Relaxed surfaces of Fe2Co5 (C2/m)

Miller indices refer to the conventional cell with roughly a = 8.9 Å, b = 2.8 Å, c = 6.3 Å, beta = 98.5°. A slab's termination, or an adsorbate's site, needn't be the most stable one. Unless it was free, the lattice is the bulk crystal's, which may come from another functional.

A (112) slab (30 Co and 12 Fe atoms, net moment 91.7 μB), relaxed in r2SCAN:
42
Lattice="4.6836 0 0 0.823 8.4164 0 0 0 24.1078" pbc="T T F"
Fe 5.089 4.219 7.048
Fe 2.1 7.79 7.029
Co 3.429 0.621 7.149
Co 0.829 1.794 7.145
Co 2.951 2.973 7.127
Co 2.545 5.389 7.156
Co 4.639 6.635 7.157
Co 1.675 3.614 9.043
Co 3.359 7.231 9.049
Co 2.127 1.192 9.061
Fe 4.248 2.411 9.06
Co 3.826 4.811 9.058
Fe 1.253 6.009 9.056
Co 0.831 8.408 9.054
Fe 3.409 0.609 11.06
Co 0.839 1.806 11.056
Co 2.974 3.016 11.058
Fe 0.413 4.21 11.059
Co 2.527 5.419 11.056
Co 4.656 6.62 11.055
Co 2.114 7.811 11.06
Co 4.681 0.003 13.05
Fe 4.245 2.411 13.048
Co 1.68 3.625 13.047
Fe 3.381 7.226 13.049
Co 2.132 1.214 13.052
Co 3.821 4.816 13.053
Co 1.266 6.016 13.052
Fe 3.406 0.608 15.048
Co 0.844 1.827 15.047
Co 4.651 6.625 15.049
Co 2.962 3.027 15.054
Co 0.434 4.205 15.058
Fe 2.541 5.427 15.052
Co 2.118 7.822 15.064
Co 0.02 0.047 16.981
Co 2.141 1.226 16.963
Co 4.225 2.399 16.959
Co 3.838 4.801 16.951
Co 1.248 6.047 16.952
Fe 1.694 3.646 17.079
Fe 3.388 7.217 17.06

A (401) slab (30 Co and 12 Fe atoms, net moment 92.1 μB), relaxed in r2SCAN:
42
Lattice="2.814 0 0 -1.407 13.9847 0 0 0 24.1312" pbc="T T F"
Fe 0 5.975 7.018
Fe 0 1.981 7.054
Co 0 9.96 7.097
Co 0 13.949 7.121
Co 1.407 3.983 7.186
Co 1.407 7.984 7.165
Co 1.407 11.958 7.164
Fe 0 0 9.041
Co 1.407 1.992 9.044
Co 1.407 5.969 9.028
Fe 1.407 9.982 9.038
Co 0 3.998 9.089
Co 0 7.967 9.076
Co 0 11.977 9.085
Co 0 1.99 11.064
Fe 1.407 3.988 11.085
Co 0 5.989 11.055
Fe 1.407 7.992 11.069
Co 0 9.985 11.057
Co 1.407 11.994 11.082
Co 0 13.969 11.064
Fe 1.407 2 13.046
Co 0 7.979 13.049
Co 0 0 13.076
Co 0 3.998 13.068
Co 1.407 6.004 13.067
Co 1.407 9.988 13.074
Fe 0 11.981 13.062
Co 0 1.99 15.043
Co 1.407 7.996 15.046
Co 1.407 0.019 15.104
Co 1.407 3.996 15.088
Fe 0 5.989 15.09
Fe 0 9.991 15.093
Co 1.407 12.006 15.055
Co 1.407 2.006 16.946
Co 1.407 6.024 17.01
Co 0 8.015 16.967
Co 1.407 10.013 17.034
Co 0 11.989 16.967
Fe 0 0.013 17.113
Fe 0 4.007 17.077

A (31-1) slab (30 Co and 12 Fe atoms, net moment 91.5 μB), relaxed in r2SCAN:
42
Lattice="6.1459 0 0 -2.5938 6.4055 0 0 0 24.1308" pbc="T T F"
Fe 2.234 0.941 7.047
Fe 2.889 3.653 7.04
Co 0.607 2.762 7.131
Co 3.516 6.387 7.144
Co 4.518 1.82 7.181
Co -0.972 4.606 7.166
Co 1.264 5.482 7.159
Co 2.575 2.284 9.035
Co 3.219 5.027 9.05
Co 4.201 0.452 9.085
Fe 0.321 1.381 9.059
Co 4.838 3.21 9.084
Fe 0.961 4.112 9.067
Co -0.659 5.964 9.071
Co 2.274 0.916 11.075
Fe 4.529 1.834 11.077
Co 0.641 2.739 11.065
Co 2.914 3.662 11.064
Fe -0.971 4.577 11.075
Co 1.28 5.491 11.066
Co -2.593 6.403 11.064
Co 4.212 0.456 13.067
Co 0.34 1.368 13.065
Fe 2.591 2.282 13.056
Co -1.294 3.197 13.067
Co 0.978 4.12 13.066
Fe 3.237 5.025 13.053
Co -0.655 5.943 13.056
Co 0.012 0.002 15.046
Co 2.928 3.649 15.047
Co 2.278 0.895 15.06
Co 4.547 1.832 15.081
Fe 0.659 2.747 15.064
Co -0.955 4.575 15.095
Fe 1.298 5.478 15.071
Co 3.247 5.039 16.95
Co 4.249 0.472 16.986
Co 0.355 1.377 16.972
Co 2.592 2.253 16.965
Co 1.013 4.098 17
Fe -1.269 3.206 17.09
Fe -0.615 5.919 17.084

A (20-3) slab (30 Co and 12 Fe atoms, net moment 92.1 μB), relaxed in r2SCAN:
42
Lattice="2.814 0 0 1.407 13.9665 0 0 0 24.153" pbc="T T F"
Fe 2.814 3.994 7.048
Fe 1.407 9.973 7.019
Co 1.407 6 7.128
Co 1.407 13.963 7.104
Co 1.407 1.971 7.183
Co 2.814 7.979 7.182
Co 2.814 11.983 7.193
Co 2.814 9.968 9.031
Co 2.814 1.993 9.095
Co 1.407 3.986 9.051
Fe 2.814 5.965 9.05
Co 1.407 7.977 9.089
Co 1.407 11.959 9.089
Fe 2.814 13.964 9.059
Co 0 0 11.082
Fe 1.407 1.984 11.091
Co 2.814 3.974 11.08
Co 1.407 5.972 11.068
Co 2.814 7.974 11.067
Fe 1.407 9.968 11.066
Co 2.814 11.956 11.085
Co 2.814 1.983 13.085
Co 1.407 3.981 13.073
Fe 2.814 5.971 13.062
Co 1.407 7.955 13.071
Co 2.814 9.966 13.068
Fe 1.407 11.954 13.087
Co 2.814 13.947 13.086
Fe 1.407 1.99 15.103
Co 2.814 3.969 15.102
Co 1.407 5.962 15.058
Fe 2.814 7.957 15.094
Co 1.407 9.962 15.063
Co 2.814 11.953 15.122
Co 1.407 13.945 15.064
Co 2.814 1.955 17.025
Co 2.814 5.984 16.97
Co 1.407 7.959 17.049
Co 2.814 9.938 16.96
Co 2.814 13.943 16.971
Fe 1.407 3.96 17.105
Fe 1.407 11.948 17.134

A (10-1) slab (20 Co and 8 Fe atoms, net moment 61.4 μB), relaxed in r2SCAN with the first 11 atoms held:
28
Lattice="2.814 0 0 0 10.1691 0 0 0 24.7194" pbc="T T F"
Co 1.407 6.644 10.593
Co 0 4.683 10.998
Fe 1.407 2.727 11.373
Co 0 0.782 11.769
Co 1.407 8.98 12.162
Fe 0 7.035 12.558
Co 1.407 5.079 12.932
Co 0 3.119 13.337
Co 1.407 1.158 13.742
Fe 0 9.371 14.117
Co 1.407 7.426 14.513
Fe 0 3.837 7.151
Co 1.407 1.976 7.527
Co 0 0.014 7.886
Co 1.407 8.257 8.347
Fe 0 6.267 8.589
Co 1.407 4.332 9.005
Co 0 2.341 9.446
Fe 1.407 0.383 9.794
Co 0 8.596 10.209
Co 0 5.467 14.934
Fe 1.407 3.523 15.284
Co 0 1.521 15.677
Co 1.407 9.772 16.078
Co 0 7.81 16.378
Fe 1.407 5.832 16.897
Co 0 3.821 17.167
Co 1.407 1.891 17.499

A (201) slab (20 Co and 8 Fe atoms, net moment 61.2 μB), relaxed in r2SCAN with the first 10 atoms held:
28
Lattice="2.814 0 0 -1.407 8.2416 0 0 0 27.1946" pbc="T T F"
Co 0 7.28 11.43
Co 1.407 5.328 11.903
Co 0 3.416 12.394
Co 1.407 1.463 12.866
Fe 1.407 7.772 13.353
Co 0 5.829 13.841
Fe 1.407 3.886 14.329
Co 0 1.953 14.816
Co 1.407 0.001 15.288
Co 1.407 6.33 15.779
Co 0 0.03 7.196
Fe 0 6.351 7.579
Co 1.407 4.359 8.083
Co 0 2.423 8.529
Co 1.407 0.525 9.003
Co 1.407 6.792 9.495
Fe 0 4.859 9.944
Co 1.407 2.903 10.433
Fe 0 0.977 10.955
Co 0 4.38 16.242
Fe 1.407 2.447 16.781
Co 0 0.501 17.224
Fe 0 6.804 17.714
Co 1.407 4.842 18.203
Co 0 2.921 18.681
Co 1.407 0.965 19.082
Co 1.407 7.246 19.591
Fe 0 5.34 20.035
